Relaxed point defects in ZrNbSi (P4/nmm)

Each is one defect in a periodic cell, named by the atoms that it adds and removes. Nearby atoms may have rearranged, and its site needn't be the most stable one. Unless it was free, the lattice is the bulk crystal's, which may come from another functional.

One Zr vacancy (Nb16Si16Zr15), relaxed in r2SCAN:
47
Lattice="0 -7.6413 7.4703 -7.6413 0 7.4703 -15.2826 -15.2826 14.9405" pbc="T T T"
Zr -4.763 -4.763 4.769
Zr -0.951 -4.779 4.777
Zr -4.779 -0.951 4.777
Si -2.865 -2.865 5.511
Nb -4.774 -6.686 7.484
Nb -6.686 -4.774 7.484
Nb -2.868 -4.773 7.462
Nb -4.773 -2.868 7.462
Si -8.597 -8.597 9.424
Si -4.775 -8.597 9.424
Si -8.597 -4.775 9.424
Zr -6.686 -6.686 10.186
Zr -12.421 -12.421 12.247
Zr -8.609 -12.405 12.239
Zr -12.405 -8.609 12.239
Zr -8.593 -8.593 12.247
Si -10.507 -10.507 12.981
Si -6.686 -10.511 12.976
Si -10.511 -6.686 12.976
Si -6.686 -6.686 13.014
Nb -12.413 -14.327 14.947
Nb -14.327 -12.413 14.947
Nb -10.504 -12.414 14.932
Nb -12.414 -10.504 14.932
Nb -8.599 -10.509 14.932
Nb -10.509 -8.599 14.932
Nb -8.599 -14.327 14.954
Nb -14.327 -8.599 14.954
Si -16.229 -16.229 16.893
Si -12.425 -16.229 16.893
Si -16.229 -12.425 16.893
Si -12.425 -12.425 16.893
Zr -10.492 -14.327 17.644
Zr -14.327 -10.492 17.644
Zr -10.507 -10.507 17.636
Zr -16.25 -16.25 19.709
Si -14.327 -18.144 20.446
Si -18.144 -14.327 20.446
Si -14.327 -14.327 20.481
Nb -16.242 -21.969 22.417
Nb -16.241 -18.146 22.403
Nb -21.969 -16.242 22.417
Nb -18.146 -16.241 22.403
Si -20.058 -20.058 24.364
Zr -18.163 -21.969 25.114
Zr -21.969 -18.163 25.114
Zr -18.148 -18.148 25.106

One Nb vacancy (Nb15Si16Zr16), relaxed in r2SCAN:
47
Lattice="0 -7.6413 7.4703 -7.6413 0 7.4703 -15.2826 -15.2826 14.9405" pbc="T T T"
Zr -4.776 -4.761 4.76
Zr -0.964 -4.777 4.757
Zr -4.776 -0.941 4.785
Si -2.862 -2.846 5.54
Nb -4.776 -6.686 7.47
Nb -0.962 -6.686 7.458
Nb -6.673 -4.789 7.47
Nb -2.878 -4.789 7.47
Si -8.616 -8.6 9.401
Si -4.776 -8.586 9.44
Si -8.616 -4.773 9.401
Zr -6.701 -6.686 10.181
Zr -8.588 -12.419 12.227
Zr -12.417 -8.611 12.23
Zr -8.605 -8.595 12.227
Zr -12.417 -12.431 12.255
Si -10.504 -10.526 13.01
Si -6.689 -10.487 13.01
Si -10.517 -6.686 12.971
Si -6.703 -6.686 12.994
Nb -8.59 -14.327 14.928
Nb -14.253 -12.491 14.941
Nb -10.581 -12.491 14.941
Nb -8.596 -10.507 14.941
Nb -14.315 -8.584 14.941
Nb -10.52 -8.584 14.941
Nb -12.417 -10.5 14.953
Si -12.417 -16.254 16.887
Si -16.218 -16.241 16.871
Si -16.218 -12.414 16.871
Si -12.417 -12.401 16.887
Zr -14.314 -14.327 17.626
Zr -10.521 -14.327 17.626
Zr -14.326 -10.498 17.654
Zr -10.508 -10.498 17.654
Zr -16.229 -16.236 19.697
Si -14.317 -14.327 20.441
Si -14.331 -18.168 20.48
Si -18.132 -14.327 20.464
Nb -20.058 -18.155 22.423
Nb -16.238 -18.148 22.411
Nb -21.895 -16.164 22.411
Nb -18.222 -16.164 22.411
Si -20.058 -20.069 24.38
Zr -18.134 -21.969 25.122
Zr -21.967 -18.157 25.124
Zr -18.15 -18.157 25.124

One Si vacancy (Nb16Si15Zr16), relaxed in r2SCAN:
47
Lattice="0 -7.6413 7.4703 -7.6413 0 7.4703 -15.2826 -15.2826 14.9405" pbc="T T T"
Zr -0.95 -4.781 4.76
Zr -4.744 -4.744 4.766
Zr -4.781 -0.95 4.76
Si -2.865 -2.865 5.521
Nb -4.782 -6.686 7.455
Nb -6.686 -4.782 7.455
Nb -2.868 -4.783 7.473
Nb -4.783 -2.868 7.473
Si -8.585 -8.585 9.408
Si -4.787 -8.585 9.408
Si -8.585 -4.787 9.408
Zr -6.686 -6.686 10.167
Zr -12.422 -12.422 12.23
Zr -8.629 -12.385 12.236
Zr -12.385 -8.629 12.236
Zr -8.592 -8.592 12.23
Si -10.507 -10.507 12.991
Si -6.686 -10.536 12.979
Si -10.536 -6.686 12.979
Si -6.686 -6.686 12.982
Nb -12.423 -14.327 14.942
Nb -8.59 -14.327 14.925
Nb -14.327 -12.423 14.942
Nb -10.504 -12.424 14.943
Nb -12.424 -10.504 14.943
Nb -8.589 -10.509 14.943
Nb -14.327 -8.59 14.925
Nb -10.509 -8.589 14.943
Si -16.238 -16.238 16.895
Si -12.417 -16.238 16.895
Si -16.238 -12.417 16.895
Si -12.417 -12.417 16.895
Zr -14.327 -14.327 17.646
Zr -10.514 -14.327 17.648
Zr -14.327 -10.514 17.648
Zr -10.507 -10.507 17.645
Zr -16.27 -16.27 19.706
Si -14.327 -18.119 20.45
Si -18.119 -14.327 20.45
Nb -16.232 -21.969 22.412
Nb -16.23 -18.146 22.413
Nb -21.969 -16.232 22.412
Nb -18.146 -16.23 22.413
Si -20.07 -20.07 24.349
Zr -18.141 -21.969 25.118
Zr -21.969 -18.141 25.118
Zr -18.148 -18.148 25.115
